Relaxed structures from a DFT study of the etch step (*O)SiF3 + CF4(g) → *OCF3 + SiF4(g) (CF4 breaking the last Si-O back bond; once the site has reacted with 1 HF) on α-quartz SiO2(0001) with 9.7 geminal silanols per nm²

They can include metastable forms, forms that only their symmetry keeps from distorting, and reference structures, such as a clean host or a free molecule. Many lattices were held, and may come from another functional. Learned potentials proposed many of the starting structures, and made any amorphous part.

A slab (2 F, 26 H, 82 O and 35 Si atoms), relaxed in r2SCAN+rVV10 with the first 56 atoms held:
145
Lattice="12.8783 0 0 -6.4392 11.153 0 0 0 22.5" pbc="T T F"
O 4.898 0.035 6
H 0.004 0.703 6.009
O 0.299 1.628 6
H 8.283 2.296 6.009
O 8.578 3.221 6
H 3.683 3.89 6.009
O 3.978 4.815 6
H -0.916 5.483 6.009
O -0.621 6.408 6
H 7.363 7.076 6.009
O 7.658 8.001 6
H 2.764 8.669 6.009
O 3.058 9.595 6
H -1.836 10.263 6.009
H 6.634 0.006 6.192
H 2.035 1.599 6.192
H 10.314 3.192 6.192
H 5.714 4.786 6.192
H 1.115 6.379 6.192
H -3.484 7.972 6.192
H 4.794 9.565 6.192
O 7.541 0.274 6.441
O 2.942 1.867 6.441
O -1.658 3.46 6.441
O 6.621 5.053 6.441
O 2.022 6.647 6.441
O -2.578 8.24 6.441
O 5.701 9.833 6.441
Si 4.106 0.968 7.098
Si -0.493 2.562 7.098
Si 7.786 4.155 7.098
Si 3.187 5.748 7.098
Si -1.413 7.341 7.098
Si 6.866 8.935 7.098
Si 2.267 10.528 7.098
O 9.677 0.513 7.697
O 5.077 2.107 7.697
O 0.478 3.7 7.697
O 8.757 5.293 7.697
O 4.157 6.887 7.697
O -0.442 8.48 7.697
O -5.042 10.073 7.697
O -0.869 1.538 8.291
O 7.41 3.131 8.291
O 2.81 4.724 8.291
O -1.789 6.317 8.291
O 6.49 7.911 8.291
O 1.891 9.504 8.291
O -2.709 11.097 8.291
Si 10.744 0.739 8.89
Si 6.144 2.333 8.89
Si 1.545 3.926 8.89
Si -3.054 5.519 8.89
Si 5.225 7.113 8.89
Si 0.625 8.706 8.89
Si -3.974 10.299 8.89
O 6.639 0.911 9.467
O 2.032 2.512 9.494
O 10.297 4.103 9.493
O 5.701 5.691 9.479
O 1.085 7.286 9.495
O -3.5 8.881 9.485
O 4.789 10.472 9.475
O 10.052 1.571 10.088
O 5.472 3.16 10.102
O 0.854 4.76 10.091
O 9.143 6.365 10.095
O 4.541 7.946 10.093
O -0.061 9.538 10.091
O -4.65 11.132 10.098
Si 1.734 1.474 10.696
Si 10.011 3.063 10.7
Si 5.431 4.661 10.695
Si 0.811 6.25 10.706
Si -3.771 7.858 10.707
Si 4.494 9.445 10.687
Si -0.098 11.037 10.676
O 4.871 0.117 11.301
O 0.269 1.675 11.337
O 3.032 9.674 11.332
O 8.552 3.278 11.357
O 3.968 4.86 11.352
O -0.633 6.458 11.404
O 7.669 8.103 11.404
O 7.446 0.108 11.832
O -1.733 3.278 11.83
O 6.566 4.909 11.819
O 1.959 6.479 11.823
O -2.625 8.105 11.824
O 5.618 9.677 11.825
O 2.853 1.691 11.852
Si 4.185 1.014 12.451
Si -0.435 2.582 12.48
Si 7.866 4.221 12.482
Si 3.264 5.792 12.471
Si -1.35 7.397 12.513
Si 6.903 9 12.513
Si 2.335 10.6 12.463
O 9.807 0.574 12.958
O 5.236 2.098 13.002
O 0.644 3.678 12.971
O 8.952 5.3 12.985
O 4.328 6.884 12.981
O -0.285 8.5 13.027
O -4.961 10.15 13.055
O 3.784 0.085 13.727
O -0.841 1.702 13.77
O 7.407 3.374 13.779
O 2.82 4.932 13.77
O -1.827 6.598 13.829
O 6.471 8.139 13.801
O 1.929 9.727 13.764
Si -3.93 10.421 14.242
Si 10.756 0.834 14.259
Si 6.176 2.457 14.278
Si 1.549 4.063 14.255
Si -3 5.573 14.302
Si 5.239 7.211 14.289
Si 0.702 8.814 14.274
O -2.102 4.315 14.814
O 6 5.948 14.948
O 1.426 7.534 14.945
F -3.381 9.101 14.908
O 4.951 10.674 14.915
O 6.939 1.211 14.971
O 2.287 2.806 14.984
H 10.361 3.48 15.122
H 0.997 6.671 15.135
H 4.509 9.838 15.148
H 6.544 0.344 15.189
H -0.343 4.759 15.199
H 5.583 5.095 15.183
H 8.936 1.616 15.302
O 9.896 1.779 15.287
H 4.295 3.147 15.285
O 5.25 3.328 15.31
O 0.619 4.954 15.258
H 7.997 6.196 15.341
H 3.338 7.828 15.289
O 4.29 8.04 15.328
F 1.806 0.079 15.403
H 1.783 2.076 15.363
O -0.135 9.724 15.357
O 8.956 6.154 15.486
H -1.027 9.425 15.565

A slab (3 F, 27 H, 82 O and 35 Si atoms), relaxed in r2SCAN+rVV10 with the first 56 atoms held:
147
Lattice="12.8783 0 0 -6.4392 11.153 0 0 0 22.5" pbc="T T F"
O 4.898 0.035 6
H 0.004 0.703 6.009
O 0.299 1.628 6
H 8.283 2.296 6.009
O 8.578 3.221 6
H 3.683 3.89 6.009
O 3.978 4.815 6
H -0.916 5.483 6.009
O -0.621 6.408 6
H 7.363 7.076 6.009
O 7.658 8.001 6
H 2.764 8.669 6.009
O 3.058 9.595 6
H -1.836 10.263 6.009
H 6.634 0.006 6.192
H 2.035 1.599 6.192
H 10.314 3.192 6.192
H 5.714 4.786 6.192
H 1.115 6.379 6.192
H -3.484 7.972 6.192
H 4.794 9.565 6.192
O 7.541 0.274 6.441
O 2.942 1.867 6.441
O -1.658 3.46 6.441
O 6.621 5.053 6.441
O 2.022 6.647 6.441
O -2.578 8.24 6.441
O 5.701 9.833 6.441
Si 4.106 0.968 7.098
Si -0.493 2.562 7.098
Si 7.786 4.155 7.098
Si 3.187 5.748 7.098
Si -1.413 7.341 7.098
Si 6.866 8.935 7.098
Si 2.267 10.528 7.098
O 9.677 0.513 7.697
O 5.077 2.107 7.697
O 0.478 3.7 7.697
O 8.757 5.293 7.697
O 4.157 6.887 7.697
O -0.442 8.48 7.697
O -5.042 10.073 7.697
O -0.869 1.538 8.291
O 7.41 3.131 8.291
O 2.81 4.724 8.291
O -1.789 6.317 8.291
O 6.49 7.911 8.291
O 1.891 9.504 8.291
O -2.709 11.097 8.291
Si 10.744 0.739 8.89
Si 6.144 2.333 8.89
Si 1.545 3.926 8.89
Si -3.054 5.519 8.89
Si 5.225 7.113 8.89
Si 0.625 8.706 8.89
Si -3.974 10.299 8.89
O 6.628 0.911 9.48
O 2.05 2.523 9.513
O 10.299 4.107 9.499
O 5.707 5.694 9.477
O 1.087 7.289 9.504
O -3.481 8.888 9.482
O 4.799 10.469 9.462
O 10.049 1.569 10.086
O 5.479 3.163 10.103
O 0.855 4.765 10.091
O 9.14 6.385 10.094
O 4.5 7.931 10.072
O -0.068 9.537 10.089
O -4.655 11.138 10.087
Si 4.442 9.432 10.649
Si 1.74 1.471 10.703
Si 9.998 3.06 10.696
Si 5.435 4.663 10.691
Si 0.83 6.252 10.717
Si -3.74 7.882 10.72
Si -0.128 11.032 10.681
O 2.958 9.701 11.222
O 4.835 0.1 11.297
O 0.258 1.692 11.303
O 8.535 3.278 11.338
O 3.973 4.847 11.351
O -0.593 6.458 11.452
O 7.734 8.219 11.452
O -1.76 3.268 11.843
O 6.569 4.929 11.812
O 1.986 6.474 11.827
O -2.57 8.101 11.811
O 5.507 9.611 11.837
O 7.393 0.095 11.865
O 2.827 1.653 11.898
Si 2.313 10.581 12.416
Si 4.154 0.953 12.484
Si -0.447 2.577 12.459
Si 7.859 4.221 12.471
Si 3.275 5.768 12.481
Si 6.86 9.06 12.52
Si -1.332 7.392 12.551
O 9.794 0.552 12.911
O 5.204 2.039 13.045
O 0.621 3.665 12.979
O 8.957 5.281 12.986
O 4.338 6.848 13.009
O -5.202 10.385 13.036
O -0.297 8.498 13.125
H -5.812 11.038 13.417
O -0.822 1.621 13.716
O 2.003 9.647 13.697
O -2.626 11.132 13.736
O 7.388 3.361 13.751
O 2.823 4.881 13.761
O -1.833 6.571 13.844
O 6.479 8.143 13.787
Si 10.74 0.793 14.213
Si 6.184 2.428 14.281
Si 1.545 4.031 14.254
Si -2.991 5.529 14.304
Si 5.272 7.201 14.292
Si 0.781 8.785 14.3
F -3.69 8.843 14.56
O -2.073 4.267 14.782
O 1.484 7.482 14.947
Si -3.43 10.358 14.859
O 4.956 10.634 14.852
O 6.999 1.216 14.972
O 2.257 2.754 14.978
O 6.046 5.944 14.953
H 10.386 3.442 15.108
H 1.04 6.626 15.136
H 4.533 9.792 15.108
H 6.674 0.318 15.196
O 9.9 1.738 15.249
H -0.334 4.742 15.2
H 5.633 5.091 15.19
H 8.933 1.601 15.254
H 4.323 3.137 15.306
O 5.279 3.305 15.328
O 0.63 4.924 15.268
H 3.381 7.798 15.318
O 4.329 8.029 15.342
H 1.723 2.082 15.416
H 8.02 6.155 15.36
O 0.116 9.766 15.427
O 8.97 6.04 15.522
F -4.666 11.134 15.464
H -0.723 9.554 15.855
F -2.452 10.29 16.12

A slab (1 C, 3 F, 27 H, 82 O and 34 Si atoms), relaxed in r2SCAN+rVV10 with the first 56 atoms held:
147
Lattice="12.8783 0 0 -6.4392 11.153 0 0 0 22.5" pbc="T T F"
O 4.898 0.035 6
H 0.004 0.703 6.009
O 0.299 1.628 6
H 8.283 2.296 6.009
O 8.578 3.221 6
H 3.683 3.89 6.009
O 3.978 4.815 6
H -0.916 5.483 6.009
O -0.621 6.408 6
H 7.363 7.076 6.009
O 7.658 8.001 6
H 2.764 8.669 6.009
O 3.058 9.595 6
H -1.836 10.263 6.009
H 6.634 0.006 6.192
H 2.035 1.599 6.192
H 10.314 3.192 6.192
H 5.714 4.786 6.192
H 1.115 6.379 6.192
H -3.484 7.972 6.192
H 4.794 9.565 6.192
O 7.541 0.274 6.441
O 2.942 1.867 6.441
O -1.658 3.46 6.441
O 6.621 5.053 6.441
O 2.022 6.647 6.441
O -2.578 8.24 6.441
O 5.701 9.833 6.441
Si 4.106 0.968 7.098
Si -0.493 2.562 7.098
Si 7.786 4.155 7.098
Si 3.187 5.748 7.098
Si -1.413 7.341 7.098
Si 6.866 8.935 7.098
Si 2.267 10.528 7.098
O 9.677 0.513 7.697
O 5.077 2.107 7.697
O 0.478 3.7 7.697
O 8.757 5.293 7.697
O 4.157 6.887 7.697
O -0.442 8.48 7.697
O -5.042 10.073 7.697
O -0.869 1.538 8.291
O 7.41 3.131 8.291
O 2.81 4.724 8.291
O -1.789 6.317 8.291
O 6.49 7.911 8.291
O 1.891 9.504 8.291
O -2.709 11.097 8.291
Si 10.744 0.739 8.89
Si 6.144 2.333 8.89
Si 1.545 3.926 8.89
Si -3.054 5.519 8.89
Si 5.225 7.113 8.89
Si 0.625 8.706 8.89
Si -3.974 10.299 8.89
O 6.632 0.91 9.473
O 2.054 2.532 9.54
O 10.303 4.104 9.491
O 5.706 5.693 9.48
O 1.087 7.289 9.496
O -3.477 8.887 9.475
O 4.79 10.466 9.464
O 10.057 1.573 10.089
O 5.481 3.159 10.11
O 0.85 4.77 10.086
O 9.143 6.377 10.094
O 4.474 7.927 10.058
O -0.058 9.542 10.095
O -4.652 11.143 10.084
Si 4.422 9.424 10.645
Si 1.739 1.466 10.722
Si 10.012 3.066 10.696
Si 5.434 4.663 10.693
Si 0.826 6.256 10.712
Si -3.759 7.877 10.707
Si -0.108 11.038 10.682
O 2.941 9.705 11.226
O 4.858 0.117 11.307
O 0.261 1.7 11.321
O 8.55 3.284 11.343
O 3.975 4.846 11.358
O -0.6 6.474 11.44
O 7.686 8.182 11.386
O -1.742 3.291 11.837
O 6.569 4.923 11.813
O 1.988 6.486 11.815
O -2.601 8.104 11.812
O 5.474 9.574 11.839
O 7.411 0.129 11.862
O 2.828 1.63 11.928
Si 2.327 10.606 12.419
Si 4.159 0.936 12.497
Si -0.434 2.601 12.469
Si 7.862 4.221 12.471
Si 3.282 5.791 12.473
Si -1.337 7.418 12.532
Si 6.86 9.05 12.478
O 9.828 0.559 12.911
O -5.152 10.338 12.913
O 0.644 3.692 12.974
O 8.944 5.289 12.998
O 4.356 6.867 12.987
O -0.284 8.52 13.081
O 5.16 1.996 13.162
H -5.555 10.837 13.633
O 7.382 3.348 13.74
O 1.99 9.698 13.714
O -2.606 10.947 13.658
O -0.829 1.702 13.754
O 2.824 4.933 13.77
O -1.83 6.608 13.837
O 6.511 8.151 13.775
Si 10.759 0.828 14.222
Si 6.197 2.436 14.336
Si 1.542 4.088 14.258
Si -3.011 5.596 14.307
Si 5.289 7.225 14.272
Si 0.772 8.807 14.277
O -2.121 4.337 14.839
O 6.053 5.968 14.946
O 1.483 7.508 14.921
O 4.996 10.682 14.874
C -2.929 10.892 14.923
O 7.037 1.236 15.026
O 2.262 2.841 15.025
H 10.346 3.493 15.121
H 1.035 6.655 15.114
H 4.577 9.829 15.102
F 2.238 0.105 15.205
O 9.89 1.759 15.249
H -0.36 4.796 15.184
H 5.642 5.116 15.191
H 6.681 0.359 15.272
H 8.927 1.594 15.263
O 0.604 4.982 15.25
H 7.987 6.234 15.335
H 3.396 7.839 15.285
O 4.344 8.064 15.311
H 4.373 3.168 15.399
O 5.325 3.355 15.374
F -2.792 9.634 15.383
O 0.057 9.75 15.415
H 1.725 2.207 15.508
O 8.95 6.223 15.471
F 4.291 0.533 15.708
H -0.758 9.427 15.813

A slab (1 C, 3 F, 27 H, 82 O and 34 Si atoms), relaxed in r2SCAN+rVV10 with the first 56 atoms held:
147
Lattice="12.8783 0 0 -6.4392 11.153 0 0 0 22.5" pbc="T T F"
O 4.898 0.035 6
H 0.004 0.703 6.009
O 0.299 1.628 6
H 8.283 2.296 6.009
O 8.578 3.221 6
H 3.683 3.89 6.009
O 3.978 4.815 6
H -0.916 5.483 6.009
O -0.621 6.408 6
H 7.363 7.076 6.009
O 7.658 8.001 6
H 2.764 8.669 6.009
O 3.058 9.595 6
H -1.836 10.263 6.009
H 6.634 0.006 6.192
H 2.035 1.599 6.192
H 10.314 3.192 6.192
H 5.714 4.786 6.192
H 1.115 6.379 6.192
H -3.484 7.972 6.192
H 4.794 9.565 6.192
O 7.541 0.274 6.441
O 2.942 1.867 6.441
O -1.658 3.46 6.441
O 6.621 5.053 6.441
O 2.022 6.647 6.441
O -2.578 8.24 6.441
O 5.701 9.833 6.441
Si 4.106 0.968 7.098
Si -0.493 2.562 7.098
Si 7.786 4.155 7.098
Si 3.187 5.748 7.098
Si -1.413 7.341 7.098
Si 6.866 8.935 7.098
Si 2.267 10.528 7.098
O 9.677 0.513 7.697
O 5.077 2.107 7.697
O 0.478 3.7 7.697
O 8.757 5.293 7.697
O 4.157 6.887 7.697
O -0.442 8.48 7.697
O -5.042 10.073 7.697
O -0.869 1.538 8.291
O 7.41 3.131 8.291
O 2.81 4.724 8.291
O -1.789 6.317 8.291
O 6.49 7.911 8.291
O 1.891 9.504 8.291
O -2.709 11.097 8.291
Si 10.744 0.739 8.89
Si 6.144 2.333 8.89
Si 1.545 3.926 8.89
Si -3.054 5.519 8.89
Si 5.225 7.113 8.89
Si 0.625 8.706 8.89
Si -3.974 10.299 8.89
O 4.794 10.464 9.449
O 6.626 0.909 9.473
O 10.301 4.099 9.484
O 5.699 5.689 9.474
O 1.095 7.292 9.494
O -3.504 8.882 9.49
O 2.049 2.538 9.55
O 1.793 -0.001 10.078
O 10.056 1.569 10.092
O 5.478 3.157 10.111
O 0.839 4.777 10.078
O 9.151 6.36 10.1
O 4.501 7.934 10.072
O -0.06 9.542 10.096
Si 4.451 9.437 10.648
Si 1.735 1.467 10.729
Si 10.017 3.065 10.696
Si 5.431 4.664 10.693
Si 0.816 6.261 10.708
Si -3.792 7.855 10.707
Si -0.096 11.038 10.686
O 2.975 9.71 11.242
O 4.876 0.116 11.336
O 0.262 1.683 11.34
O 8.556 3.286 11.347
O 3.972 4.85 11.361
O -0.617 6.512 11.418
O 7.63 8.07 11.37
O -1.733 3.289 11.83
O 6.57 4.92 11.81
O 1.972 6.481 11.819
O -2.65 8.12 11.832
O 5.526 9.636 11.821
O 7.433 0.133 11.853
O 2.843 1.635 11.922
Si 2.345 10.612 12.427
Si 4.177 0.965 12.502
Si -0.436 2.59 12.483
Si 7.868 4.229 12.47
Si 3.274 5.796 12.474
Si -1.354 7.442 12.522
Si 6.875 9.029 12.454
O -5.078 10.289 12.825
O 9.83 0.567 12.934
O 0.645 3.693 12.96
O 8.948 5.301 12.991
O 4.347 6.879 12.979
H -4.157 10.101 13.035
O -0.314 8.557 13.071
O 5.17 2.012 13.185
O 7.388 3.369 13.749
O 1.983 9.693 13.705
O -2.634 10.967 13.669
O -0.851 1.733 13.784
O 2.82 4.941 13.775
O -1.827 6.625 13.828
O 6.491 8.177 13.77
Si 1.534 4.09 14.25
Si 10.741 0.862 14.259
Si -3.016 5.623 14.304
Si 5.275 7.245 14.267
Si 0.753 8.822 14.266
Si 6.207 2.464 14.357
O -2.139 4.371 14.863
O 6.049 5.993 14.939
O 1.437 7.512 14.913
O 2.244 2.839 15.017
O 4.905 10.729 14.985
C -2.93 10.945 14.963
O 7.04 1.265 15.052
H 10.328 3.513 15.115
H 0.993 6.652 15.091
H 4.504 9.855 15.139
F 2.238 0.113 15.233
O 9.863 1.843 15.236
H -0.372 4.797 15.178
O 0.592 4.991 15.233
H 5.639 5.144 15.197
H 6.695 0.379 15.283
H 8.906 1.655 15.279
H 7.976 6.274 15.315
H 3.371 7.836 15.274
O 4.316 8.069 15.305
H 1.689 2.151 15.397
H 4.38 3.194 15.417
O 5.331 3.386 15.386
O 8.94 6.295 15.44
F -2.748 9.696 15.437
O 0.059 9.783 15.404
F 4.289 0.617 15.695
H -0.723 9.448 15.854

A slab (1 C, 3 F, 27 H, 82 O and 34 Si atoms), relaxed in r2SCAN+rVV10 with the first 56 atoms held:
147
Lattice="12.8783 0 0 -6.4392 11.153 0 0 0 22.5" pbc="T T F"
O 4.898 0.035 6
H 0.004 0.703 6.009
O 0.299 1.628 6
H 8.283 2.296 6.009
O 8.578 3.221 6
H 3.683 3.89 6.009
O 3.978 4.815 6
H -0.916 5.483 6.009
O -0.621 6.408 6
H 7.363 7.076 6.009
O 7.658 8.001 6
H 2.764 8.669 6.009
O 3.058 9.595 6
H -1.836 10.263 6.009
H 6.634 0.006 6.192
H 2.035 1.599 6.192
H 10.314 3.192 6.192
H 5.714 4.786 6.192
H 1.115 6.379 6.192
H -3.484 7.972 6.192
H 4.794 9.565 6.192
O 7.541 0.274 6.441
O 2.942 1.867 6.441
O -1.658 3.46 6.441
O 6.621 5.053 6.441
O 2.022 6.647 6.441
O -2.578 8.24 6.441
O 5.701 9.833 6.441
Si 4.106 0.968 7.098
Si -0.493 2.562 7.098
Si 7.786 4.155 7.098
Si 3.187 5.748 7.098
Si -1.413 7.341 7.098
Si 6.866 8.935 7.098
Si 2.267 10.528 7.098
O 9.677 0.513 7.697
O 5.077 2.107 7.697
O 0.478 3.7 7.697
O 8.757 5.293 7.697
O 4.157 6.887 7.697
O -0.442 8.48 7.697
O -5.042 10.073 7.697
O -0.869 1.538 8.291
O 7.41 3.131 8.291
O 2.81 4.724 8.291
O -1.789 6.317 8.291
O 6.49 7.911 8.291
O 1.891 9.504 8.291
O -2.709 11.097 8.291
Si 10.744 0.739 8.89
Si 6.144 2.333 8.89
Si 1.545 3.926 8.89
Si -3.054 5.519 8.89
Si 5.225 7.113 8.89
Si 0.625 8.706 8.89
Si -3.974 10.299 8.89
O 6.632 0.912 9.477
O 2.059 2.534 9.541
O 10.306 4.104 9.488
O 5.713 5.696 9.482
O 1.08 7.288 9.497
O -3.479 8.887 9.478
O 4.793 10.465 9.461
O 10.06 1.571 10.091
O 5.477 3.159 10.108
O 0.843 4.768 10.083
O 9.141 6.376 10.095
O 4.472 7.927 10.056
O -0.061 9.545 10.094
O -4.65 11.145 10.083
Si 4.422 9.425 10.641
Si 1.738 1.467 10.721
Si 10.019 3.066 10.694
Si 5.429 4.664 10.69
Si 0.811 6.252 10.709
Si -3.764 7.877 10.709
Si -0.11 11.041 10.686
O 2.939 9.71 11.214
O 4.865 0.136 11.326
O 0.259 1.703 11.312
O 8.549 3.282 11.327
O 3.965 4.856 11.342
O -0.618 6.465 11.432
O 7.68 8.18 11.388
O -1.741 3.293 11.838
O 6.557 4.906 11.822
O 1.967 6.485 11.815
O -2.609 8.102 11.818
O 5.469 9.572 11.841
O 7.406 0.126 11.871
O 2.825 1.629 11.931
Si 2.326 10.6 12.416
Si 4.143 0.931 12.519
Si -0.431 2.597 12.471
Si 7.853 4.197 12.465
Si 3.271 5.797 12.46
Si -1.35 7.402 12.534
Si 6.855 9.052 12.481
O 9.815 0.556 12.918
O -5.152 10.335 12.911
O 0.645 3.684 12.979
O 8.928 5.259 13.015
O 4.34 6.891 12.953
O -0.289 8.493 13.09
O 5.119 2.005 13.22
H -5.53 10.845 13.639
O -0.837 1.685 13.737
O 7.375 3.291 13.714
O 1.995 9.674 13.7
O -2.61 10.927 13.66
O 2.839 4.94 13.762
O -1.848 6.587 13.833
O 6.504 8.141 13.774
Si 10.767 0.812 14.219
Si 5.266 7.227 14.246
Si 6.222 2.369 14.347
Si 1.567 4.064 14.253
Si -3.01 5.559 14.313
Si 0.782 8.781 14.27
O -2.11 4.31 14.842
O 6.009 5.937 14.897
O 1.497 7.493 14.924
O 4.993 10.652 14.852
C -2.933 10.839 14.93
O 7.053 1.172 15.043
O 2.164 2.756 14.996
H 10.366 3.463 15.128
H 5.549 5.116 15.134
H 1.063 6.622 15.096
H 4.56 9.813 15.096
F 2.248 0.002 15.228
H 6.719 0.268 15.243
H -0.312 4.788 15.21
O 0.646 4.999 15.232
H 8.943 1.554 15.272
O 9.902 1.732 15.264
H 3.083 2.83 15.284
H 7.995 6.234 15.317
H 3.374 7.818 15.271
O 4.325 8.038 15.307
F -2.737 9.57 15.36
O 0.073 9.733 15.408
O 5.359 3.234 15.465
O 8.946 6.158 15.493
F 4.289 0.482 15.721
H -0.784 9.449 15.745
H 5.652 3.124 16.375

A slab (1 C, 3 F, 27 H, 82 O and 34 Si atoms), relaxed in r2SCAN+rVV10 with the first 56 atoms held:
147
Lattice="12.8783 0 0 -6.4392 11.153 0 0 0 22.5" pbc="T T F"
O 4.898 0.035 6
H 0.004 0.703 6.009
O 0.299 1.628 6
H 8.283 2.296 6.009
O 8.578 3.222 6
H 3.683 3.89 6.009
O 3.978 4.815 6
H -0.916 5.483 6.009
O -0.621 6.408 6
H 7.363 7.076 6.009
O 7.658 8.001 6
H 2.764 8.669 6.009
O 3.058 9.595 6
H -1.836 10.263 6.009
H 6.634 0.006 6.192
H 2.035 1.599 6.192
H 10.314 3.192 6.192
H 5.714 4.786 6.192
H 1.115 6.379 6.192
H -3.484 7.972 6.192
H 4.794 9.565 6.192
O 7.541 0.274 6.441
O 2.942 1.867 6.441
O -1.658 3.46 6.441
O 6.621 5.054 6.441
O 2.022 6.647 6.441
O -2.578 8.24 6.441
O 5.701 9.833 6.441
Si 4.106 0.968 7.098
Si -0.493 2.562 7.098
Si 7.786 4.155 7.098
Si 3.186 5.748 7.098
Si -1.413 7.342 7.098
Si 6.866 8.935 7.098
Si 2.267 10.528 7.098
O 9.677 0.514 7.697
O 5.077 2.107 7.697
O 0.478 3.7 7.697
O 8.757 5.293 7.697
O 4.157 6.887 7.697
O -0.442 8.48 7.697
O -5.042 10.073 7.697
O -0.869 1.538 8.291
O 7.41 3.131 8.291
O 2.81 4.724 8.291
O -1.789 6.317 8.291
O 6.49 7.911 8.291
O 1.891 9.504 8.291
O -2.709 11.097 8.291
Si 10.744 0.739 8.89
Si 6.144 2.333 8.89
Si 1.545 3.926 8.89
Si -3.054 5.519 8.89
Si 5.224 7.113 8.89
Si 0.625 8.706 8.89
Si -3.974 10.299 8.89
O 6.631 0.911 9.473
O 2.054 2.533 9.542
O 10.303 4.104 9.491
O 5.706 5.694 9.48
O 1.087 7.29 9.497
O -3.477 8.886 9.476
O 4.79 10.466 9.464
O 10.057 1.572 10.09
O 5.481 3.159 10.11
O 0.849 4.771 10.086
O 9.143 6.377 10.095
O 4.474 7.927 10.059
O -0.059 9.542 10.095
O -4.652 11.143 10.084
Si 4.422 9.424 10.645
Si 1.739 1.465 10.723
Si 10.012 3.066 10.697
Si 5.435 4.664 10.693
Si 0.826 6.257 10.712
Si -3.758 7.877 10.708
Si -0.108 11.039 10.682
O 2.942 9.705 11.226
O 4.858 0.117 11.308
O 0.261 1.699 11.323
O 8.55 3.284 11.343
O 3.975 4.847 11.358
O -0.599 6.474 11.44
O 7.688 8.182 11.389
O -1.743 3.29 11.838
O 6.57 4.923 11.813
O 1.988 6.486 11.816
O -2.6 8.105 11.813
O 5.476 9.574 11.84
O 7.411 0.129 11.862
O 2.828 1.629 11.929
Si 2.327 10.606 12.419
Si 4.159 0.935 12.499
Si -0.434 2.6 12.469
Si 7.863 4.221 12.472
Si 3.282 5.791 12.473
Si -1.336 7.419 12.533
Si 6.86 9.05 12.48
O 9.828 0.559 12.911
O -5.152 10.338 12.916
O 0.643 3.691 12.973
O 8.946 5.289 12.998
O 4.355 6.867 12.989
O -0.283 8.52 13.084
O 5.161 1.997 13.163
H -5.562 10.84 13.631
O 7.383 3.348 13.741
O 1.991 9.698 13.714
O -2.603 10.947 13.66
O -0.83 1.702 13.755
O 2.825 4.931 13.769
O -1.829 6.607 13.837
O 6.51 8.151 13.776
Si 10.759 0.827 14.223
Si 6.198 2.436 14.336
Si 1.543 4.086 14.257
Si -3.011 5.596 14.308
Si 5.289 7.224 14.273
Si 0.774 8.806 14.278
O -2.121 4.336 14.841
O 6.054 5.967 14.945
O 1.486 7.505 14.92
O 4.997 10.681 14.872
C -2.925 10.889 14.926
O 7.039 1.236 15.025
O 2.262 2.838 15.023
H 10.344 3.494 15.125
H 1.037 6.652 15.113
H 4.577 9.83 15.104
F 2.243 0.103 15.21
H -0.359 4.793 15.184
H 5.643 5.116 15.192
H 6.682 0.361 15.275
H 8.925 1.59 15.262
O 9.888 1.754 15.252
O 0.605 4.979 15.251
H 7.988 6.236 15.333
H 3.395 7.836 15.285
O 4.344 8.06 15.315
H 4.374 3.166 15.399
O 5.326 3.353 15.376
F -2.789 9.63 15.383
O 0.064 9.747 15.419
H 1.724 2.206 15.507
O 8.95 6.223 15.471
F 4.296 0.527 15.712
H -0.742 9.417 15.831
